Relaxed point defects in TaCuRb2Te4 (Fddd)

Each is one defect in a periodic cell, named by the atoms that it adds and removes. Nearby atoms may have rearranged, and its site needn't be the most stable one. Unless it was free, the lattice is the bulk crystal's, which may come from another functional.

One Te vacancy (Cu6Rb12Ta6Te23, charge +2), relaxed in r2SCAN+rVV10:
47
Lattice="-9.0106 7.3512 0 -9.0106 -7.3512 0 0 7.3512 13.0715" pbc="T T T"
Rb -3.77 -1.549 1.274
Rb -9.733 -2.005 1.404
Rb -6.81 5.396 1.403
Te -12.705 0.207 1.519
Te -6.56 -3.954 1.809
Te -6.944 0.393 1.794
Te -3.765 3.256 1.757
Te -9.639 7.709 1.825
Te -10.05 3.477 2.039
Cu -14.197 1.663 3.06
Ta -11.483 1.692 3.228
Ta -5.329 1.824 3.285
Cu -2.215 1.814 3.288
Ta -17.144 1.897 3.312
Cu -8.382 1.913 3.353
Te -9.919 0.299 4.744
Te -3.777 0.291 4.74
Te -9.717 -4.021 4.808
Te -6.818 3.365 4.806
Te -6.528 7.773 4.808
Rb -3.769 5.343 5.129
Rb -6.77 -1.793 5.177
Rb -9.71 5.668 5.189
Rb -8.253 1.875 8.022
Rb -11.256 9.196 8.006
Rb -14.249 1.837 8.085
Te -11.279 4.02 8.182
Te -11.254 -0.333 8.265
Te -5.228 4.009 8.316
Te -14.281 7.063 8.322
Te -8.261 7.059 8.306
Te -8.23 11.347 8.314
Cu -9.752 5.483 9.745
Cu -15.741 5.518 9.81
Ta -12.765 5.506 9.766
Ta -6.745 5.538 9.793
Cu -3.729 5.525 9.807
Ta -0.723 5.524 9.8
Te -8.228 -0.316 11.306
Te -14.253 3.999 11.301
Te -8.251 4.03 11.301
Te -11.222 6.985 11.279
Te -5.229 7.097 11.253
Te -11.247 11.377 11.319
Rb -14.256 9.218 11.539
Rb -11.213 1.866 11.557
Rb -8.284 9.201 11.603

One Te vacancy (Cu6Rb12Ta6Te23, charge +1, atomic moments summing to 0.6 μB), relaxed in r2SCAN+rVV10:
47
Lattice="-9.0106 7.3512 0 -9.0106 -7.3512 0 0 7.3512 13.0715" pbc="T T T"
Rb -3.745 -1.566 1.293
Rb -9.719 -1.997 1.435
Rb -6.814 5.411 1.429
Te -12.78 0.165 1.524
Te -6.911 0.388 1.778
Te -3.772 3.284 1.768
Te -9.66 7.808 1.76
Te -6.517 -3.944 1.911
Te -9.948 3.525 1.927
Cu -14.206 1.593 3.118
Ta -11.343 1.665 3.055
Ta -5.309 1.811 3.283
Cu -2.232 1.844 3.306
Ta -17.161 1.89 3.332
Cu -8.361 1.92 3.314
Te -3.756 0.266 4.729
Te -9.717 -4.02 4.837
Te -9.929 0.42 4.821
Te -6.799 3.324 4.822
Te -6.62 7.673 4.795
Rb -3.747 5.395 5.088
Rb -9.738 5.586 5.133
Rb -6.832 -1.731 5.168
Rb -11.266 9.207 8.024
Rb -14.252 1.823 8.06
Rb -8.256 1.868 8.056
Te -11.285 4.016 8.179
Te -11.254 -0.336 8.311
Te -5.23 4.037 8.292
Te -8.274 7.042 8.293
Te -14.283 7.064 8.314
Te -8.235 11.35 8.319
Cu -9.753 5.466 9.74
Cu -15.747 5.519 9.814
Ta -12.763 5.51 9.76
Ta -6.751 5.536 9.793
Cu -3.737 5.523 9.827
Ta -0.73 5.514 9.826
Te -8.225 -0.332 11.335
Te -14.245 4.01 11.302
Te -8.252 4.018 11.307
Te -11.217 6.984 11.268
Te -5.255 7.09 11.268
Te -11.262 11.362 11.332
Rb -11.23 1.861 11.542
Rb -14.265 9.223 11.547
Rb -8.28 9.216 11.615

One Ta vacancy (Cu6Rb12Ta5Te24, charge -5), relaxed in r2SCAN+rVV10:
47
Lattice="-9.0106 7.3512 0 -9.0106 -7.3512 0 0 7.3512 13.0715" pbc="T T T"
Te -6.326 -4.196 1.484
Te -1.156 0.569 1.485
Rb -3.744 -1.817 1.598
Rb -9.605 -2.909 1.744
Te -6.925 0.228 1.747
Te -9.623 3.447 1.743
Te -12.462 0.253 1.764
Te -4.083 3.425 1.764
Rb -6.921 6.533 1.762
Cu -13.944 1.843 3.267
Ta -11.057 1.841 3.267
Cu -8.282 1.837 3.269
Ta -5.496 1.84 3.266
Cu -2.607 1.84 3.267
Rb -6.924 -2.846 4.767
Te -9.629 0.235 4.797
Te -4.083 0.257 4.769
Te -12.46 3.428 4.772
Te -6.925 3.457 4.782
Rb -9.606 6.587 4.788
Rb -3.74 5.503 4.933
Te -1.156 3.112 5.045
Te -6.326 7.881 5.047
Rb -8.255 1.85 7.875
Rb -14.179 1.844 8.067
Rb -11.339 9.206 8.092
Te -11.242 -0.333 8.289
Te -11.238 4.063 8.25
Te -5.258 4.051 8.262
Te -14.287 7.014 8.297
Te -8.258 7.072 8.304
Te -8.258 11.352 8.253
Cu -15.793 5.519 9.802
Ta -12.759 5.518 9.804
Cu -9.728 5.514 9.802
Ta -6.787 5.52 9.802
Cu -3.735 5.515 9.804
Ta -0.698 5.519 9.801
Te -8.258 -0.311 11.348
Te -14.291 4.025 11.312
Te -8.251 3.963 11.3
Te -5.256 6.987 11.341
Te -11.236 11.37 11.317
Te -11.232 6.971 11.353
Rb -11.339 1.831 11.513
Rb -14.176 9.197 11.535
Rb -8.256 9.187 11.728

One Ta vacancy (Cu6Rb12Ta5Te24, charge -4, atomic moments summing to 0.6 μB), relaxed in r2SCAN+rVV10:
47
Lattice="-9.0106 7.3512 0 -9.0106 -7.3512 0 0 7.3512 13.0715" pbc="T T T"
Te -6.425 -4.197 1.545
Rb -3.75 -1.823 1.522
Te -1.077 0.56 1.546
Rb -9.64 -2.634 1.738
Te -6.901 0.251 1.743
Te -9.646 3.427 1.739
Rb -6.897 6.295 1.75
Te -12.52 0.262 1.77
Te -4.027 3.42 1.775
Cu -14.027 1.842 3.265
Ta -11.091 1.84 3.266
Cu -8.282 1.839 3.266
Ta -5.457 1.84 3.266
Cu -2.524 1.844 3.266
Rb -6.895 -2.607 4.78
Te -9.646 0.256 4.796
Te -4.023 0.265 4.759
Te -12.518 3.419 4.763
Te -6.903 3.429 4.789
Rb -9.641 6.314 4.792
Te -1.073 3.124 4.985
Rb -3.752 5.508 5.01
Te -6.43 7.887 4.984
Rb -8.256 1.844 7.899
Rb -14.193 1.843 8.022
Rb -11.322 9.203 8.042
Te -11.244 -0.328 8.3
Te -5.256 4.035 8.277
Te -11.234 4.056 8.255
Te -14.281 7.012 8.292
Te -8.263 7.056 8.294
Te -8.246 11.358 8.261
Cu -15.773 5.518 9.805
Ta -12.754 5.519 9.803
Cu -9.732 5.513 9.804
Ta -6.784 5.521 9.802
Cu -3.735 5.512 9.804
Ta -0.7 5.518 9.803
Te -8.248 -0.318 11.344
Te -14.279 4.027 11.318
Te -8.252 3.977 11.311
Te -11.23 6.98 11.348
Te -5.251 7 11.327
Te -11.238 11.359 11.308
Rb -11.325 1.833 11.561
Rb -14.194 9.195 11.582
Rb -8.255 9.192 11.705

One interstitial Te atom (Cu6Rb12Ta6Te25, charge -2), relaxed in r2SCAN+rVV10:
49
Lattice="-9.0106 7.3512 0 -9.0106 -7.3512 0 0 7.3512 13.0715" pbc="T T T"
Rb -3.762 -1.837 1.471
Rb -9.759 -1.727 1.502
Rb -6.745 5.414 1.472
Te -6.769 -3.978 1.747
Te -9.769 7.658 1.742
Te -6.809 0.295 1.869
Te -12.771 0.478 1.911
Te -9.713 3.404 1.88
Te -3.755 3.221 1.951
Ta -17.277 1.836 3.23
Ta -5.243 1.709 3.441
Cu -2.246 1.675 3.389
Cu -8.274 1.835 3.394
Cu -14.294 1.997 3.377
Ta -11.29 1.973 3.425
Te -9.775 -3.98 4.714
Te -6.749 7.64 4.695
Te -3.714 0.106 4.838
Te -12.817 3.561 4.838
Te -9.822 0.433 4.958
Te -6.722 3.232 4.976
Rb -3.756 5.509 5.109
Rb -6.863 -1.767 5.181
Rb -9.665 5.451 5.19
Rb -14.173 1.763 7.669
Rb -11.329 9.26 7.683
Rb -8.246 1.831 8.186
Te -8.08 7.023 8.226
Te -8.418 11.359 8.211
Te -11.183 3.964 8.296
Te -14.33 7.059 8.291
Te -11.315 -0.288 8.393
Te -5.179 3.97 8.388
Cu -15.867 5.5 9.66
Cu -9.641 5.527 9.666
Ta -12.757 5.511 9.798
Ta -6.696 5.525 9.846
Ta -0.784 5.505 9.841
Cu -3.733 5.51 9.906
Te -14.481 3.552 10.595
Te -11.036 7.467 10.615
Te -17.228 6.963 11.348
Te -8.273 4.069 11.351
Te -5.226 7.001 11.417
Te -11.254 11.375 11.414
Rb -14.18 9.034 11.644
Rb -11.326 1.991 11.656
Rb -8.249 9.185 11.747
Te -12.74 5.487 12.585

One interstitial Te atom (Cu6Rb12Ta6Te25, charge -1, atomic moments summing to 0.6 μB), relaxed in r2SCAN+rVV10:
49
Lattice="-9.0106 7.3512 0 -9.0106 -7.3512 0 0 7.3512 13.0715" pbc="T T T"
Rb -9.773 -1.774 1.506
Rb -3.76 -1.839 1.473
Rb -6.74 5.456 1.482
Te -6.774 -3.983 1.733
Te -9.771 7.665 1.729
Te -6.82 0.283 1.876
Te -12.752 0.472 1.91
Te -3.775 3.225 1.948
Te -9.701 3.404 1.887
Ta -17.275 1.833 3.225
Cu -14.294 1.984 3.349
Ta -5.266 1.709 3.433
Cu -2.24 1.699 3.367
Cu -8.276 1.829 3.4
Ta -11.267 1.967 3.42
Te -9.763 -3.987 4.722
Te -6.746 7.652 4.702
Te -3.707 0.14 4.825
Te -12.817 3.537 4.817
Te -9.82 0.428 4.963
Te -6.729 3.229 4.975
Rb -3.761 5.508 5.131
Rb -6.862 -1.786 5.162
Rb -9.666 5.465 5.17
Rb -14.201 1.776 7.715
Rb -11.311 9.243 7.733
Rb -8.249 1.831 8.178
Te -8.102 7.03 8.236
Te -8.394 11.359 8.223
Te -11.181 3.983 8.265
Te -14.323 7.049 8.268
Te -11.312 -0.287 8.401
Te -5.182 3.973 8.396
Cu -15.84 5.487 9.674
Ta -12.755 5.511 9.743
Cu -9.656 5.541 9.68
Ta -6.709 5.521 9.848
Ta -0.772 5.51 9.844
Cu -3.735 5.515 9.917
Te -14.464 3.565 10.689
Te -11.048 7.449 10.706
Te -8.3 4.066 11.34
Te -17.202 6.963 11.337
Te -5.246 6.991 11.427
Te -11.243 11.384 11.418
Rb -11.301 1.925 11.639
Rb -14.208 9.101 11.629
Rb -8.251 9.185 11.761
Te -12.744 5.49 12.461

One interstitial Rb atom (Cu6Rb13Ta6Te24, charge +1), relaxed in r2SCAN+rVV10:
49
Lattice="-9.0106 7.3512 0 -9.0106 -7.3512 0 0 7.3512 13.0715" pbc="T T T"
Rb -9.774 -1.897 1.237
Rb -3.84 -1.864 1.305
Te -6.771 0.537 1.451
Te -9.809 3.267 1.499
Rb -6.847 5.458 1.473
Te -6.908 -4.186 1.584
Te -12.848 0.161 1.652
Te -3.703 3.365 1.797
Te -9.908 7.565 1.812
Ta -11.293 1.756 3.007
Cu -14.362 1.71 3.091
Cu -8.316 1.869 3.096
Ta -17.35 1.726 3.246
Ta -5.328 1.881 3.177
Cu -2.331 1.773 3.324
Rb -7.181 -1.706 4.032
Te -12.8 3.316 4.414
Te -3.947 0.282 4.742
Te -9.817 0.406 4.677
Te -6.865 3.377 4.659
Te -6.757 7.628 4.737
Te -0.77 3.266 4.797
Rb -9.846 5.484 4.996
Rb -3.74 5.484 4.991
Rb -14.484 4.968 6.663
Rb -8.381 1.921 7.894
Rb -11.28 9.198 7.939
Rb -14.24 1.551 8.035
Te -5.287 4.042 8.116
Te -11.228 -0.356 8.232
Te -8.339 6.983 8.195
Te -11.462 4.154 8.273
Te -8.215 11.325 8.399
Te -14.354 7.429 8.835
Ta -6.816 5.457 9.68
Cu -3.787 5.486 9.668
Cu -9.813 5.536 9.755
Ta -0.785 5.501 9.827
Cu -15.809 5.555 9.976
Ta -12.794 5.657 9.992
Te -8.334 3.887 11.121
Te -5.302 6.935 11.222
Te -11.364 11.299 11.199
Te -8.385 -0.376 11.448
Te -11.133 7.078 11.379
Rb -8.229 9.236 11.42
Te -14.261 4.072 11.454
Rb -11.348 1.796 11.592
Rb -14.264 9.286 11.785

One interstitial Cu atom (Cu7Rb12Ta6Te24, charge +1), relaxed in r2SCAN+rVV10:
49
Lattice="-9.0106 7.3512 0 -9.0106 -7.3512 0 0 7.3512 13.0715" pbc="T T T"
Cu -5.177 1.163 0.461
Rb -6.757 5.45 1.433
Rb -9.918 -1.98 1.452
Rb -3.746 -1.969 1.49
Te -3.799 3.006 1.515
Te -9.768 3.248 1.741
Te -9.751 7.561 1.719
Te -6.764 -4.093 1.769
Te -12.822 0.223 1.82
Te -6.927 0.06 1.88
Ta -5.297 1.661 3.236
Cu -2.296 1.665 3.189
Ta -11.268 1.747 3.277
Ta -17.325 1.774 3.253
Cu -14.299 1.769 3.316
Cu -8.291 1.806 3.288
Te -6.697 3.312 4.696
Te -0.911 3.303 4.666
Te -3.773 0.209 4.756
Te -9.729 0.275 4.793
Te -12.753 3.277 4.786
Te -6.825 7.686 4.843
Rb -6.793 -2.015 5.138
Rb -9.75 5.451 5.06
Rb -3.796 5.586 5.172
Rb -14.183 1.924 7.979
Rb -8.117 1.88 7.973
Rb -11.26 9.248 7.987
Te -14.183 7.026 8.246
Te -11.162 -0.26 8.28
Te -11.112 4.049 8.315
Te -8.224 7.13 8.342
Te -8.22 11.361 8.3
Te -5.197 4.172 8.378
Cu -15.693 5.543 9.745
Ta -12.688 5.538 9.791
Cu -3.64 5.65 9.837
Ta -0.67 5.571 9.806
Cu -9.683 5.599 9.85
Ta -6.694 5.696 9.881
Te -14.233 4.029 11.262
Te -17.134 7.056 11.294
Te -11.239 7.055 11.35
Te -5.099 7.302 11.285
Te -11.22 11.457 11.337
Te -8.144 4.189 11.413
Rb -11.01 1.903 11.462
Rb -14.196 9.222 11.614
Rb -8.31 9.247 11.583

Te in place of one Rb atom (Cu6Rb11Ta6Te25, charge +1), loosely relaxed in r2SCAN+rVV10:
48
Lattice="-9.0106 7.3512 0 -9.0106 -7.3512 0 0 7.3512 13.0715" pbc="T T T"
Rb -6.918 5.313 1.368
Rb -3.844 -1.873 1.46
Rb -9.713 -1.871 1.646
Te -6.827 0.374 1.703
Te -9.91 3.18 1.72
Te -6.783 -4.139 1.823
Te -3.782 3.335 1.751
Te -9.864 7.618 1.751
Te -12.899 0.17 1.856
Ta -17.349 1.716 3.295
Ta -11.357 1.724 3.309
Cu -8.358 1.782 3.273
Ta -5.328 1.832 3.256
Cu -2.311 1.817 3.265
Cu -14.354 1.703 3.367
Te -9.798 0.277 4.831
Te -3.813 0.341 4.789
Te -12.87 3.26 4.822
Te -6.865 3.327 4.761
Te -0.77 3.268 4.811
Te -6.875 7.471 4.797
Rb -9.944 5.397 4.879
Rb -6.788 -1.841 5.086
Rb -3.777 5.448 5.062
Rb -14.134 1.893 7.994
Rb -8.166 1.859 8.015
Te -8.16 7.148 7.985
Rb -11.324 9.411 7.992
Te -11.189 -0.305 8.326
Te -17.158 4.063 8.312
Te -11.055 4.151 8.32
Te -5.361 4.317 8.303
Te -14.173 7.137 8.37
Ta -12.708 5.535 9.804
Ta -0.681 5.534 9.834
Cu -15.689 5.584 9.819
Cu -3.725 5.589 9.876
Cu -9.702 5.657 9.937
Ta -6.73 5.841 9.977
Te -8.659 8.021 10.571
Te -8.185 -0.295 11.349
Te -14.21 4.006 11.25
Te -11.219 11.341 11.283
Te -8.115 4.127 11.41
Te -5.029 7.238 11.381
Te -11.335 6.88 11.627
Rb -11.085 1.962 11.653
Rb -14.231 9.256 11.652

Te in place of one Rb atom (Cu6Rb11Ta6Te25, charge -1), loosely relaxed in r2SCAN+rVV10:
48
Lattice="-9.0106 7.3512 0 -9.0106 -7.3512 0 0 7.3512 13.0715" pbc="T T T"
Rb -9.612 -1.633 1.119
Rb -6.849 5.466 1.422
Te -6.751 -3.962 1.743
Te -12.803 0.251 1.732
Te -0.778 0.386 1.729
Te -9.758 3.197 1.702
Te -3.707 3.42 1.833
Rb -3.646 -1.887 1.878
Te -6.635 0.315 1.969
Ta -11.265 1.732 3.247
Cu -14.286 1.809 3.203
Cu -8.238 1.847 3.324
Ta -17.27 1.872 3.256
Cu -2.235 1.867 3.305
Ta -5.2 1.918 3.389
Te -9.723 0.229 4.727
Te -6.767 7.681 4.74
Te -9.732 -3.971 4.786
Te -12.781 3.178 4.826
Te -6.789 3.434 4.815
Te -3.675 0.447 4.94
Rb -9.869 5.455 4.869
Rb -6.654 -1.821 5.119
Rb -3.761 5.512 5.17
Rb -8.376 1.979 7.868
Te -8.422 6.607 7.929
Rb -11.132 9.246 8.111
Te -11.533 4.006 8.228
Te -17.307 4.253 8.224
Rb -5.599 9.143 8.24
Te -11.378 -0.151 8.306
Te -14.357 7.216 8.314
Te -5.313 4.017 8.407
Cu -9.934 5.437 9.678
Cu -3.651 5.508 9.705
Ta -12.878 5.627 9.777
Cu -15.82 5.686 9.813
Ta -0.782 5.694 9.793
Ta -7.005 5.503 9.873
Te -8.524 3.799 11.142
Te -11.252 7.129 11.169
Te -8.307 -0.158 11.317
Te -7.321 7.875 11.286
Te -11.211 11.453 11.317
Te -14.378 4.18 11.356
Rb -11.573 1.803 11.639
Rb -14.251 9.304 11.645
Te -5.026 6.334 11.739

Te in place of one Rb atom (Cu6Rb11Ta6Te25, charge -3), relaxed in r2SCAN+rVV10:
48
Lattice="-9.0106 7.3512 0 -9.0106 -7.3512 0 0 7.3512 13.0715" pbc="T T T"
Rb -9.571 -1.458 1.212
Rb -6.8 5.463 1.264
Te -0.716 0.408 1.677
Te -6.552 0.485 1.709
Te -9.714 3.206 1.716
Te -6.709 -3.943 1.756
Rb -3.629 -1.849 1.79
Te -12.803 0.326 1.77
Te -3.645 3.527 1.796
Cu -2.197 1.907 3.224
Cu -14.279 1.846 3.271
Ta -11.24 1.783 3.277
Cu -8.156 1.832 3.29
Ta -17.239 1.887 3.252
Ta -5.167 1.983 3.297
Te -9.721 -3.961 4.758
Te -9.684 0.305 4.782
Te -12.754 3.254 4.831
Te -6.741 3.442 4.8
Rb -9.818 5.487 4.756
Te -6.774 7.705 4.791
Te -3.643 0.497 4.854
Rb -6.628 -1.719 4.967
Rb -3.726 5.507 5.28
Te -8.64 6.255 7.902
Rb -8.241 2.166 8.047
Te -17.2 4.287 7.987
Te -14.268 7.156 8.201
Te -11.607 3.711 8.307
Rb -10.88 9.04 8.322
Te -11.328 -0.246 8.383
Rb -5.703 8.804 8.379
Te -5.438 4.511 8.478
Ta -12.994 5.42 9.735
Ta -0.621 5.621 9.723
Cu -15.79 5.669 9.68
Cu -10.144 5.267 9.781
Cu -3.407 5.307 9.889
Ta -7.288 5.866 10.237
Te -8.176 -0.127 11.223
Te -14.58 3.951 11.221
Te -8.124 8.153 11.218
Te -10.792 11.22 11.244
Te -11.553 6.845 11.345
Te -8.616 3.903 11.423
Rb -5.181 2.284 11.451
Rb -11.617 1.696 11.65
Te -5.004 6.2 11.776

Te in place of one Cu atom (Cu5Rb12Ta6Te25, charge +3), relaxed in r2SCAN+rVV10:
48
Lattice="-9.0106 7.3512 0 -9.0106 -7.3512 0 0 7.3512 13.0715" pbc="T T T"
Te -6.511 0.461 1.278
Te -10.03 3.258 1.288
Rb -9.692 -1.815 1.391
Rb -3.773 -1.83 1.35
Rb -6.85 5.502 1.394
Te -6.749 -3.996 1.759
Te -9.797 7.687 1.752
Te -12.787 0.234 1.885
Te -3.751 3.458 1.898
Ta -17.284 1.843 3.267
Cu -14.307 1.84 3.264
Ta -11.318 1.84 3.258
Te -8.268 1.833 3.269
Cu -2.241 1.842 3.268
Ta -5.217 1.85 3.269
Te -3.758 0.227 4.633
Te -12.782 3.443 4.64
Te -9.795 -4.001 4.782
Te -6.749 7.682 4.774
Rb -6.846 -1.829 5.148
Rb -9.699 5.501 5.139
Te -10.03 0.417 5.23
Te -6.51 3.25 5.249
Rb -3.77 5.521 5.186
Rb -14.283 1.935 7.955
Rb -11.235 9.103 7.954
Te -11.332 -0.276 8.332
Rb -8.256 1.833 8.267
Te -5.177 3.949 8.333
Te -11.235 4.016 8.279
Te -14.274 7.017 8.283
Te -8.213 6.98 8.268
Te -8.29 11.399 8.276
Cu -15.754 5.514 9.805
Ta -12.753 5.515 9.803
Cu -9.738 5.512 9.802
Ta -6.721 5.515 9.802
Cu -3.74 5.514 9.806
Ta -0.778 5.513 9.805
Te -8.292 -0.373 11.333
Te -14.271 4.016 11.329
Te -8.211 4.046 11.336
Te -11.232 7.018 11.318
Te -5.181 7.084 11.27
Rb -8.258 9.202 11.327
Te -11.334 11.299 11.278
Rb -11.234 1.927 11.644
Rb -14.287 9.095 11.653

Te in place of one Cu atom (Cu5Rb12Ta6Te25, charge +1), loosely relaxed in r2SCAN+rVV10:
48
Lattice="-9.0106 7.3512 0 -9.0106 -7.3512 0 0 7.3512 13.0715" pbc="T T T"
Te -5.101 1.496 0.744
Rb -9.779 -1.905 1.229
Rb -3.889 -1.813 1.501
Rb -6.971 5.477 1.549
Te -6.782 -3.972 1.84
Te -12.897 0.197 1.8
Te -0.926 0.479 1.779
Te -10.016 3.391 1.765
Te -3.775 3.58 2.147
Te -7.486 0.534 2.56
Ta -11.397 1.803 3.219
Cu -14.385 1.747 3.302
Ta -17.384 1.909 3.31
Cu -2.339 1.882 3.44
Ta -5.342 1.869 3.573
Te -9.583 0.415 4.635
Te -9.849 -3.878 4.822
Te -6.931 7.683 4.807
Te -3.775 0.26 4.889
Te -12.836 3.125 4.912
Te -6.728 3.433 5.036
Rb -9.853 5.384 5.041
Rb -6.725 -1.973 5.282
Rb -3.806 5.74 5.269
Rb -8.319 1.832 8.038
Rb -11.223 9.188 7.996
Rb -14.36 1.817 8.126
Te -8.312 6.907 8.207
Te -11.277 -0.285 8.293
Te -5.216 3.926 8.299
Te -11.348 4.025 8.268
Te -14.333 7.12 8.333
Te -8.267 11.338 8.362
Ta -6.826 5.397 9.721
Cu -3.761 5.5 9.744
Cu -9.796 5.468 9.78
Ta -0.784 5.523 9.826
Cu -15.806 5.574 9.82
Ta -12.78 5.614 9.783
Te -8.315 3.895 11.245
Te -5.346 6.946 11.217
Te -11.2 7.103 11.245
Te -11.333 11.378 11.303
Te -8.309 -0.346 11.379
Te -14.262 4.185 11.373
Rb -11.306 1.823 11.47
Rb -14.282 9.147 11.7
Rb -8.27 9.283 11.652

Te in place of one Ta atom (Cu6Rb12Ta5Te25, charge -1), loosely relaxed in r2SCAN+rVV10:
48
Lattice="-9.0106 7.3512 0 -9.0106 -7.3512 0 0 7.3512 13.0715" pbc="T T T"
Rb -9.765 -1.881 1.531
Rb -3.766 -1.83 1.475
Rb -6.787 5.561 1.533
Te -6.603 -3.832 1.66
Te -0.932 0.179 1.655
Te -6.798 0.354 1.729
Te -9.763 3.336 1.737
Te -12.78 0.343 1.756
Te -3.781 3.353 1.76
Te -17.271 1.838 3.268
Cu -14.3 1.84 3.274
Ta -11.267 1.844 3.267
Cu -8.289 1.838 3.266
Ta -5.294 1.843 3.265
Cu -2.289 1.839 3.259
Te -9.765 0.347 4.797
Te -3.779 0.336 4.771
Te -6.801 3.329 4.799
Te -12.778 3.351 4.775
Te -9.934 -3.848 4.878
Te -6.596 7.515 4.881
Rb -6.792 -1.877 5.002
Rb -9.763 5.57 4.998
Rb -3.766 5.507 5.06
Rb -14.25 1.832 7.967
Rb -8.251 1.839 7.999
Rb -11.257 9.197 7.969
Te -11.251 -0.329 8.294
Te -11.238 4.023 8.273
Te -5.235 4.017 8.283
Te -14.26 7.025 8.29
Te -8.262 7.035 8.306
Te -8.224 11.358 8.29
Cu -15.74 5.514 9.802
Ta -12.748 5.516 9.802
Cu -9.742 5.513 9.804
Ta -6.754 5.512 9.803
Cu -3.73 5.513 9.801
Ta -0.721 5.513 9.801
Te -8.225 -0.329 11.31
Te -14.258 4.008 11.317
Te -8.263 3.991 11.301
Te -11.238 7.009 11.33
Te -5.234 7.008 11.32
Te -11.251 11.356 11.308
Rb -11.26 1.831 11.633
Rb -14.254 9.201 11.64
Rb -8.248 9.191 11.603

Te in place of one Ta atom (Cu6Rb12Ta5Te25, charge -3), loosely relaxed in r2SCAN+rVV10:
48
Lattice="-9.0106 7.3512 0 -9.0106 -7.3512 0 0 7.3512 13.0715" pbc="T T T"
Te -6.503 -4.198 1.513
Rb -3.836 -1.966 1.518
Te -1.217 0.399 1.518
Rb -9.64 -2.368 1.604
Rb -6.886 6.254 1.646
Te -12.496 0.273 1.727
Te -4.04 3.467 1.747
Te -6.877 0.258 1.766
Te -9.628 3.438 1.799
Cu -14.023 1.831 3.157
Cu -2.545 1.963 3.229
Ta -11.09 1.823 3.277
Cu -8.248 1.848 3.309
Ta -5.403 1.826 3.264
Te -8.95 8.698 3.996
Rb -6.842 -2.415 4.716
Te -3.892 0.286 4.724
Te -9.643 0.29 4.836
Te -12.614 3.297 4.788
Te -6.806 3.347 4.87
Te -1.258 3.664 4.963
Rb -3.911 5.635 4.974
Te -6.366 7.853 5.008
Rb -9.737 5.467 5.101
Rb -11.245 9.163 7.885
Rb -8.199 1.786 7.995
Rb -14.22 1.861 8.102
Te -14.227 6.969 8.206
Te -11.252 -0.348 8.278
Te -11.21 3.959 8.319
Te -5.209 4.006 8.299
Te -8.24 7.01 8.252
Te -8.217 11.358 8.277
Cu -15.74 5.542 9.769
Ta -12.727 5.519 9.783
Cu -9.698 5.493 9.791
Ta -6.751 5.515 9.795
Cu -3.721 5.516 9.817
Ta -0.705 5.522 9.791
Te -8.22 -0.275 11.272
Te -8.215 4.004 11.332
Te -14.268 4.09 11.341
Te -11.199 7.022 11.277
Te -5.232 7.039 11.307
Te -11.215 11.373 11.32
Rb -11.297 1.895 11.562
Rb -14.17 9.203 11.599
Rb -8.236 9.214 11.707

Te in place of one Ta atom (Cu6Rb12Ta5Te25, charge -2, atomic moments summing to 0.6 μB), loosely relaxed in r2SCAN+rVV10:
48
Lattice="-9.0106 7.3512 0 -9.0106 -7.3512 0 0 7.3512 13.0715" pbc="T T T"
Rb -9.708 -2.084 1.536
Rb -3.975 -2.085 1.504
Te -1.288 0.218 1.477
Rb -6.853 6.005 1.621
Te -12.583 0.335 1.724
Te -3.974 3.448 1.738
Te -6.78 -4.332 1.75
Te -6.842 0.281 1.767
Te -9.663 3.415 1.78
Cu -2.463 1.922 3.185
Cu -14.072 1.787 3.279
Cu -8.264 1.839 3.293
Ta -11.141 1.855 3.28
Ta -5.37 1.851 3.27
Te -8.839 8.749 3.7
Te -10.118 -3.71 4.845
Te -9.692 0.32 4.829
Te -3.846 0.349 4.76
Te -12.659 3.354 4.787
Te -6.822 3.353 4.839
Rb -6.802 -2.152 4.866
Rb -9.733 5.573 5.024
Rb -3.844 5.576 5.002
Te -6.414 7.698 5.011
Rb -11.219 9.218 7.913
Rb -14.188 1.845 8.043
Rb -8.211 1.813 7.994
Te -14.218 7.011 8.239
Te -11.238 -0.369 8.28
Te -11.197 4.012 8.291
Te -5.213 4.007 8.306
Te -8.234 7.008 8.3
Te -8.195 11.345 8.285
Cu -15.723 5.539 9.769
Ta -12.711 5.54 9.788
Cu -9.697 5.499 9.828
Ta -6.732 5.514 9.82
Cu -3.711 5.503 9.824
Ta -0.695 5.505 9.797
Te -8.21 -0.304 11.283
Te -8.211 3.99 11.341
Te -14.239 4.086 11.331
Te -5.204 7.018 11.336
Te -11.193 7.051 11.29
Te -11.209 11.361 11.329
Rb -11.271 1.888 11.545
Rb -14.216 9.193 11.651
Rb -8.195 9.217 11.676

Rb in place of one Te atom (Cu6Rb13Ta6Te23, charge +1), relaxed in r2SCAN+rVV10:
48
Lattice="-9.0106 7.3512 0 -9.0106 -7.3512 0 0 7.3512 13.0715" pbc="T T T"
Rb -3.654 -1.458 1.219
Rb -9.742 -2.131 1.279
Rb -6.8 5.351 1.395
Te -12.747 -0.077 1.472
Te -3.795 3.135 1.665
Te -9.471 7.91 1.706
Te -7.043 0.379 1.81
Te -9.986 3.638 1.906
Te -6.42 -3.714 2.068
Ta -11.376 1.622 2.824
Cu -13.916 1.857 3.141
Ta -5.327 1.741 3.233
Cu -2.198 1.782 3.224
Cu -8.42 2.002 3.318
Ta -17.088 2.043 3.35
Te -3.737 0.167 4.628
Te -6.733 3.284 4.815
Te -0.811 3.354 4.795
Te -15.437 0.65 4.854
Te -10.202 0.905 5.019
Rb -3.76 5.497 4.997
Rb -9.436 5.746 5.018
Rb -7.408 -1.303 5.164
Rb -13.241 4.028 5.382
Rb -11.3 9.119 7.963
Rb -8.155 1.774 8.119
Te -14.252 6.82 8.122
Te -11.189 3.817 8.234
Te -11.239 -0.433 8.312
Rb -14.276 1.652 8.291
Te -5.194 3.964 8.297
Te -8.268 6.94 8.294
Te -8.24 11.22 8.266
Cu -15.725 5.382 9.727
Ta -12.743 5.375 9.693
Cu -9.726 5.374 9.745
Ta -6.744 5.433 9.793
Ta -0.708 5.403 9.791
Cu -3.73 5.462 9.85
Te -11.253 6.939 11.134
Te -14.23 3.927 11.279
Te -8.233 3.894 11.29
Te -17.171 6.913 11.259
Te -5.284 6.977 11.318
Te -11.247 11.286 11.316
Rb -11.203 1.721 11.516
Rb -14.251 9.189 11.73
Rb -8.317 9.156 11.655
